Relaxed structures: F-43m GaAs(110) on I-42d CuGaS2(101)

4 cells of GaAs(110) on 3 of CuGaS2(101), with [1-11] along [1-3-1]; the film is strained by +3.8% and −0.4% in the plane and −1.1% along its normal. The learned potential PET-MAD placed the film on the substrate, for up to three pairs of terminations. DFT then relaxed up to 6 Å on each side of the interface, with the rest of the substrate held and the rest of the film rigid, and the same atoms of each slab alone.

The interface (48 As, 30 Cu, 78 Ga and 60 S atoms), relaxed in r2SCAN+rVV10:
216
Lattice="7.9583 5.8653 0 -7.9583 5.8653 0 0 0 60.48" pbc="T T F"
S -6.631 5.031 7.079
S -1.326 5.031 7.079
S 3.98 5.031 7.079
S 1.266 2.735 8.066
S -1.387 8.601 8.066
S 3.919 8.601 8.066
Ga -5.686 6.636 8.205
Ga -0.381 6.636 8.205
Ga 4.925 6.636 8.205
Ga -2.661 4.394 8.759
Ga 2.645 4.394 8.759
Ga -0.008 10.259 8.759
S -3.904 6.236 9.488
S 1.401 6.236 9.488
S 6.707 6.236 9.488
Cu 0.099 2.175 9.948
Cu -2.554 8.04 9.948
Cu 2.752 8.04 9.948
S -1.339 3.873 10.589
S 3.967 3.873 10.589
S 1.314 9.738 10.589
Cu -5.339 5.646 11.17
Cu -0.033 5.646 11.17
Cu 5.272 5.646 11.17
S 1.327 1.569 11.782
S -1.326 7.435 11.782
S 3.98 7.435 11.782
Ga -2.653 3.332 12.371
Ga 2.653 3.332 12.371
Ga 0 9.197 12.371
S -3.982 5.098 12.963
S 1.324 5.098 12.963
S 6.629 5.098 12.963
Ga 0 0.999 13.554
Ga -2.653 6.865 13.554
Ga 2.653 6.865 13.554
S -1.326 2.767 14.148
S -3.979 8.632 14.148
S 1.326 8.632 14.148
Cu -5.306 4.532 14.737
Cu 0 4.532 14.737
Cu 5.306 4.532 14.737
S -6.629 6.298 15.329
S -1.324 6.298 15.329
S 3.982 6.298 15.329
Cu -2.653 2.199 15.92
Cu 2.653 2.199 15.92
Cu 0 8.065 15.92
S -3.979 3.964 16.509
S 1.326 3.964 16.509
S -1.326 9.83 16.509
Ga -2.653 5.732 17.103
Ga 2.653 5.732 17.103
Ga 0 11.597 17.103
S -1.329 1.633 17.695
S -3.982 7.498 17.695
S 1.324 7.498 17.695
Ga 0 3.399 18.286
Ga -2.653 9.264 18.286
Ga 2.653 9.264 18.286
S -6.632 5.166 18.88
S -1.326 5.166 18.88
S 3.979 5.166 18.88
Cu -5.306 6.931 19.469
Cu 0 6.932 19.469
Cu 5.306 6.931 19.469
S 1.329 2.832 20.06
S -1.324 8.698 20.06
S 3.982 8.698 20.06
Cu -2.653 4.599 20.652
Cu 2.653 4.599 20.652
Cu 0 10.464 20.652
S -3.979 6.364 21.241
S 1.326 6.364 21.241
S 6.632 6.364 21.241
Ga 0 2.266 21.835
Ga -2.653 8.131 21.835
Ga 2.653 8.131 21.835
S -1.329 4.032 22.426
S 3.977 4.032 22.426
S 1.324 9.898 22.426
Ga -5.306 5.798 23.018
Ga 0 5.798 23.018
Ga 5.306 5.799 23.018
S 1.326 1.701 23.611
S -1.326 7.566 23.611
S 3.979 7.566 23.611
Cu -2.653 3.466 24.201
Cu 2.653 3.466 24.201
Cu 0 9.331 24.201
S -3.957 5.24 24.776
S 1.348 5.238 24.777
S 6.641 5.248 24.777
Cu 0.048 1.119 25.426
Cu -2.664 7.025 25.389
Cu 2.718 6.965 25.437
S -1.346 2.852 25.945
S 1.369 8.743 25.932
S -4.005 8.775 25.996
Ga -0.01 4.622 26.498
Ga 5.284 4.675 26.522
Ga -5.255 4.628 26.55
S -1.312 6.407 27.12
S -6.516 6.45 27.166
S 3.96 6.386 27.282
Ga 0.022 8.176 27.692
Ga -2.586 2.274 27.8
Ga 2.69 2.375 27.855
S -1.193 10.054 28.172
S -3.933 4.075 28.328
S 1.207 4.081 28.341
Cu -0.194 0.31 28.622
Cu -2.495 5.759 28.95
Cu 2.519 5.853 28.97
S -3.747 7.73 29.493
S 1.189 7.651 29.558
S -1.4 1.828 29.688
Cu -0.705 3.97 29.671
Cu 2.353 9.502 29.749
Cu -2.529 9.511 29.875
As -1.73 5.372 31.314
As -5.856 5.22 31.399
As 2.223 5.154 31.394
As 6.033 5.014 31.628
Ga -3.89 6.63 31.576
Ga 0.313 6.679 31.605
Ga 0.016 0.576 31.672
Ga 4.137 6.413 32.005
Ga -1.765 3.866 33.318
As 0.165 2.333 33.38
Ga 2.213 3.747 33.405
As 4.166 8.323 33.449
Ga 2.123 9.731 33.446
As -3.801 8.133 33.503
As 0.216 8.209 33.503
Ga -1.816 9.554 33.608
Ga 0.174 0.873 35.411
As -1.787 5.243 35.393
As 2.182 5.229 35.403
Ga 0.206 6.699 35.437
Ga 4.155 6.739 35.418
As -5.798 5.271 35.451
As 6.147 5.274 35.471
Ga -3.792 6.679 35.458
As 0.188 2.324 37.4
Ga -1.802 3.785 37.4
Ga 2.178 3.785 37.4
As -3.792 8.189 37.4
As 0.188 8.189 37.4
As 4.167 8.189 37.4
Ga -1.802 9.651 37.4
Ga 2.178 9.651 37.4
Ga 0.188 0.853 39.375
As -5.781 5.257 39.375
As -1.802 5.257 39.375
As 2.177 5.257 39.375
As 6.156 5.257 39.375
Ga -3.791 6.718 39.375
Ga 0.188 6.718 39.375
Ga 4.167 6.718 39.375
As 0.188 2.324 41.351
Ga -1.802 3.785 41.351
Ga 2.178 3.785 41.351
As -3.792 8.189 41.351
As 0.188 8.189 41.351
As 4.167 8.189 41.351
Ga -1.802 9.651 41.351
Ga 2.178 9.651 41.351
Ga 0.188 0.853 43.326
As -5.781 5.257 43.326
As -1.802 5.257 43.326
As 2.177 5.257 43.326
As 6.156 5.257 43.326
Ga -3.791 6.718 43.326
Ga 0.188 6.718 43.326
Ga 4.167 6.718 43.326
As 0.188 2.324 45.301
Ga -1.802 3.785 45.301
Ga 2.178 3.785 45.301
As -3.792 8.189 45.301
As 0.188 8.189 45.301
As 4.167 8.189 45.301
Ga -1.802 9.651 45.301
Ga 2.178 9.651 45.301
Ga 0.188 0.853 47.276
As -5.781 5.257 47.276
As -1.802 5.257 47.276
As 2.177 5.257 47.276
As 6.156 5.257 47.276
Ga -3.791 6.718 47.276
Ga 0.188 6.718 47.276
Ga 4.167 6.718 47.276
Ga -1.801 3.772 49.237
Ga 2.179 3.772 49.237
Ga -1.801 9.637 49.237
Ga 2.179 9.637 49.237
As 0.188 2.3 49.261
As -3.792 8.165 49.261
As 0.188 8.165 49.261
As 4.167 8.165 49.261
As -5.783 5.274 51.215
As -1.804 5.274 51.215
As 2.175 5.274 51.215
As 6.154 5.274 51.215
Ga 0.188 0.867 51.301
Ga -3.792 6.732 51.301
Ga 0.188 6.732 51.301
Ga 4.167 6.732 51.301
Ga -1.808 3.384 52.74
Ga 2.171 3.384 52.74
Ga -1.808 9.249 52.74
Ga 2.171 9.249 52.74
As 0.18 2.175 53.405
As -3.799 8.04 53.405
As 0.18 8.04 53.405
As 4.159 8.04 53.405

The strained slab of F-43m GaAs(110) alone (48 As and 48 Ga atoms), relaxed in r2SCAN+rVV10:
96
Lattice="7.9583 5.8653 0 -7.9583 5.8653 0 0 0 35.84" pbc="T T F"
As -5.789 5.095 6.854
As -1.809 5.095 6.854
As 2.168 5.095 6.854
As 6.15 5.094 6.853
Ga 0.181 0.442 7.519
Ga -3.799 6.306 7.52
Ga 0.18 6.308 7.517
Ga 4.16 6.305 7.522
As 0.185 2.33 9.043
Ga -1.802 3.789 8.957
Ga 2.177 3.789 8.957
As -3.794 8.195 9.043
As 0.185 8.195 9.042
As 4.165 8.195 9.044
Ga -1.802 9.655 8.957
Ga 2.176 9.655 8.957
Ga 0.189 0.833 11.021
As -5.781 5.225 10.996
As -1.802 5.225 10.996
As 2.177 5.225 10.996
As 6.156 5.225 10.996
Ga -3.791 6.698 11.022
Ga 0.188 6.698 11.021
Ga 4.168 6.698 11.022
As 0.188 2.314 12.982
Ga -1.802 3.775 12.982
Ga 2.178 3.775 12.982
As -3.792 8.179 12.982
As 0.188 8.179 12.982
As 4.167 8.179 12.982
Ga -1.802 9.641 12.982
Ga 2.178 9.641 12.982
Ga 0.188 0.843 14.958
As -5.781 5.247 14.958
As -1.802 5.247 14.958
As 2.177 5.247 14.958
As 6.156 5.247 14.958
Ga -3.791 6.708 14.958
Ga 0.188 6.708 14.958
Ga 4.167 6.708 14.958
As 0.188 2.314 16.933
Ga -1.802 3.775 16.933
Ga 2.178 3.775 16.933
As -3.792 8.179 16.933
As 0.188 8.179 16.933
As 4.167 8.179 16.933
Ga -1.802 9.641 16.933
Ga 2.178 9.641 16.933
Ga 0.188 0.843 18.908
As -5.781 5.247 18.908
As -1.802 5.247 18.908
As 2.177 5.247 18.908
As 6.156 5.247 18.908
Ga -3.791 6.708 18.908
Ga 0.188 6.708 18.908
Ga 4.167 6.708 18.908
As 0.188 2.314 20.883
Ga -1.802 3.775 20.883
Ga 2.178 3.775 20.883
As -3.792 8.179 20.883
As 0.188 8.179 20.883
As 4.167 8.179 20.883
Ga -1.802 9.641 20.883
Ga 2.178 9.641 20.883
Ga 0.188 0.843 22.858
As -5.781 5.247 22.858
As -1.802 5.247 22.858
As 2.177 5.247 22.858
As 6.156 5.247 22.858
Ga -3.791 6.708 22.858
Ga 0.188 6.708 22.858
Ga 4.167 6.708 22.858
As 0.188 2.289 24.844
Ga -1.801 3.762 24.819
Ga 2.179 3.762 24.819
As -3.792 8.155 24.844
As 0.188 8.155 24.844
As 4.167 8.155 24.844
Ga -1.801 9.627 24.819
Ga 2.178 9.627 24.819
As -5.783 5.264 26.798
As -1.804 5.264 26.798
As 2.175 5.264 26.798
As 6.154 5.264 26.798
Ga 0.188 0.857 26.883
Ga -3.792 6.723 26.883
Ga 0.188 6.723 26.883
Ga 4.167 6.723 26.883
Ga -1.808 3.374 28.322
Ga 2.171 3.374 28.322
Ga -1.808 9.239 28.322
Ga 2.171 9.239 28.322
As 0.18 2.165 28.987
As -3.799 8.03 28.987
As 0.18 8.03 28.987
As 4.159 8.03 28.987

The interface (48 As, 30 Cu, 78 Ga and 60 S atoms), relaxed in r2SCAN+rVV10:
216
Lattice="7.9583 5.8653 0 -7.9583 5.8653 0 0 0 60.48" pbc="T T F"
S -1.647 1.563 7.099
S -4.299 7.428 7.099
S 1.006 7.428 7.099
Cu -0.073 0.267 7.654
Cu -2.726 6.132 7.654
Cu 2.58 6.132 7.654
Cu -0.305 2.854 8.306
Cu -2.958 8.719 8.306
Cu 2.348 8.719 8.306
S -6.537 4.95 8.606
S -1.231 4.95 8.606
S 4.074 4.95 8.606
Ga -5.22 6.821 9.057
Ga 0.085 6.821 9.057
Ga 5.391 6.821 9.057
S 1.361 2.685 9.762
S -1.292 8.55 9.762
S 4.013 8.55 9.762
Ga -2.66 4.486 10.351
Ga 2.645 4.486 10.351
Ga -0.008 10.351 10.351
S -3.987 6.245 10.936
S 1.318 6.245 10.936
S 6.624 6.245 10.936
Cu 0.001 2.138 11.513
Cu -2.652 8.004 11.513
Cu 2.654 8.004 11.513
S -1.324 3.899 12.113
S 3.982 3.899 12.113
S 1.329 9.764 12.113
Cu -5.306 5.665 12.704
Cu 0 5.665 12.704
Cu 5.306 5.665 12.704
S 1.326 1.565 13.293
S -1.326 7.43 13.293
S 3.979 7.43 13.293
Ga -2.653 3.332 13.887
Ga 2.653 3.332 13.887
Ga 0 9.197 13.887
S -3.982 5.098 14.479
S 1.324 5.098 14.479
S 6.629 5.098 14.479
Ga 0 0.999 15.07
Ga -2.653 6.865 15.07
Ga 2.653 6.865 15.07
S -1.326 2.767 15.664
S -3.979 8.632 15.664
S 1.326 8.632 15.664
Cu -5.306 4.532 16.253
Cu 0 4.532 16.253
Cu 5.306 4.532 16.253
S -6.629 6.298 16.845
S -1.324 6.298 16.845
S 3.982 6.298 16.845
Cu -2.653 2.199 17.436
Cu 2.653 2.199 17.436
Cu 0 8.065 17.436
S -3.979 3.964 18.025
S 1.326 3.964 18.025
S -1.326 9.83 18.025
Ga -2.653 5.732 18.619
Ga 2.653 5.732 18.619
Ga 0 11.597 18.619
S -1.329 1.633 19.21
S -3.982 7.498 19.21
S 1.324 7.498 19.21
Ga 0 3.399 19.802
Ga -2.653 9.264 19.802
Ga 2.653 9.264 19.802
S -6.632 5.166 20.396
S -1.326 5.166 20.396
S 3.979 5.166 20.396
Cu -5.306 6.931 20.985
Cu 0 6.932 20.985
Cu 5.306 6.931 20.985
S 1.329 2.832 21.576
S -1.324 8.698 21.576
S 3.982 8.698 21.576
Cu -2.653 4.599 22.168
Cu 2.653 4.599 22.168
Cu 0 10.464 22.168
S -3.979 6.364 22.757
S 1.326 6.364 22.757
S 6.632 6.364 22.757
Ga 0 2.266 23.351
Ga -2.653 8.131 23.351
Ga 2.653 8.131 23.351
S -1.329 4.032 23.942
S 3.977 4.032 23.942
S 1.324 9.898 23.942
Ga -5.311 5.811 24.524
Ga 0.006 5.801 24.535
Ga 5.296 5.791 24.522
S 1.342 1.735 25.106
S -1.331 7.573 25.131
S 3.983 7.554 25.148
Cu -2.667 3.471 25.701
Cu 0.014 9.324 25.726
Cu 2.79 3.4 25.822
S 1.39 5.188 26.248
S 6.584 5.19 26.307
S -3.927 5.287 26.266
Cu -0.163 1.198 26.723
Cu -2.683 7.087 26.938
Cu 2.699 6.931 26.95
S 1.435 8.778 27.422
S -1.375 2.968 27.517
S -4.016 8.754 27.75
Ga -5.334 4.795 27.976
Ga 0.028 4.759 28.014
Ga 5.362 4.651 28.17
S -6.778 6.443 28.415
S -1.187 6.551 28.577
S 4.003 6.418 28.78
Ga -2.635 2.476 29.35
Ga 0.263 8.198 29.278
Ga 2.269 2.328 29.364
S -4.173 4.149 29.838
S 1.194 4.263 29.86
S -1.092 10.031 29.881
Ga 3.62 6.126 31.274
Ga 7.706 5.787 31.425
As -2.353 7.278 31.37
As 1.51 7.417 31.351
As -6.068 7.067 31.536
As 5.787 7.343 31.515
Ga -4.078 5.666 31.705
Ga -0.382 5.962 31.827
As 3.682 4.398 33.21
Ga 1.788 2.823 33.385
Ga -2.334 8.683 33.351
Ga 1.624 8.764 33.423
As -0.349 10.198 33.428
Ga -2.234 2.848 33.538
As -0.237 4.244 33.503
As -4.259 4.196 33.576
Ga 3.669 5.757 35.322
As 1.718 1.392 35.399
Ga -4.258 5.8 35.436
Ga -0.296 5.803 35.424
Ga 7.688 5.784 35.402
As 1.69 7.246 35.375
As 5.683 7.195 35.437
As -2.29 7.277 35.397
Ga -2.281 2.848 37.371
Ga 1.699 2.848 37.371
As -4.27 4.31 37.371
As -0.291 4.31 37.371
As 3.688 4.31 37.371
Ga -2.281 8.714 37.371
Ga 1.699 8.714 37.371
As -0.291 10.175 37.371
As 1.698 1.377 39.346
Ga -4.27 5.781 39.346
Ga -0.291 5.781 39.346
Ga 3.688 5.781 39.346
Ga 7.667 5.781 39.346
As -2.281 7.242 39.346
As 1.698 7.242 39.346
As 5.678 7.242 39.346
Ga -2.281 2.848 41.321
Ga 1.699 2.848 41.321
As -4.27 4.31 41.322
As -0.291 4.31 41.322
As 3.688 4.31 41.322
Ga -2.281 8.714 41.321
Ga 1.699 8.714 41.321
As -0.291 10.175 41.322
As 1.698 1.377 43.297
Ga -4.27 5.781 43.297
Ga -0.291 5.781 43.297
Ga 3.688 5.781 43.297
Ga 7.667 5.781 43.297
As -2.281 7.242 43.297
As 1.698 7.242 43.297
As 5.678 7.242 43.297
Ga -2.281 2.848 45.272
Ga 1.699 2.848 45.272
As -4.27 4.31 45.272
As -0.291 4.31 45.272
As 3.688 4.31 45.272
Ga -2.281 8.714 45.272
Ga 1.699 8.714 45.272
As -0.291 10.175 45.272
As 1.698 1.377 47.247
Ga -4.27 5.781 47.247
Ga -0.291 5.781 47.247
Ga 3.688 5.781 47.247
Ga 7.667 5.781 47.247
As -2.281 7.242 47.247
As 1.698 7.242 47.247
As 5.678 7.242 47.247
Ga -2.28 2.862 49.208
Ga 1.7 2.862 49.208
As -4.271 4.334 49.232
As -0.291 4.334 49.232
As 3.688 4.334 49.232
Ga -2.28 8.727 49.208
Ga 1.7 8.727 49.208
As -0.291 10.2 49.232
As 1.696 1.36 51.186
As -2.283 7.225 51.186
As 1.696 7.225 51.186
As 5.675 7.225 51.186
Ga -4.27 5.767 51.272
Ga -0.291 5.767 51.272
Ga 3.688 5.767 51.272
Ga 7.667 5.767 51.272
Ga -2.287 3.25 52.711
Ga 1.692 3.25 52.711
Ga -2.287 9.115 52.711
Ga 1.692 9.115 52.711
As -4.278 4.459 53.376
As -0.299 4.459 53.376
As 3.681 4.459 53.376
As -0.299 10.324 53.376
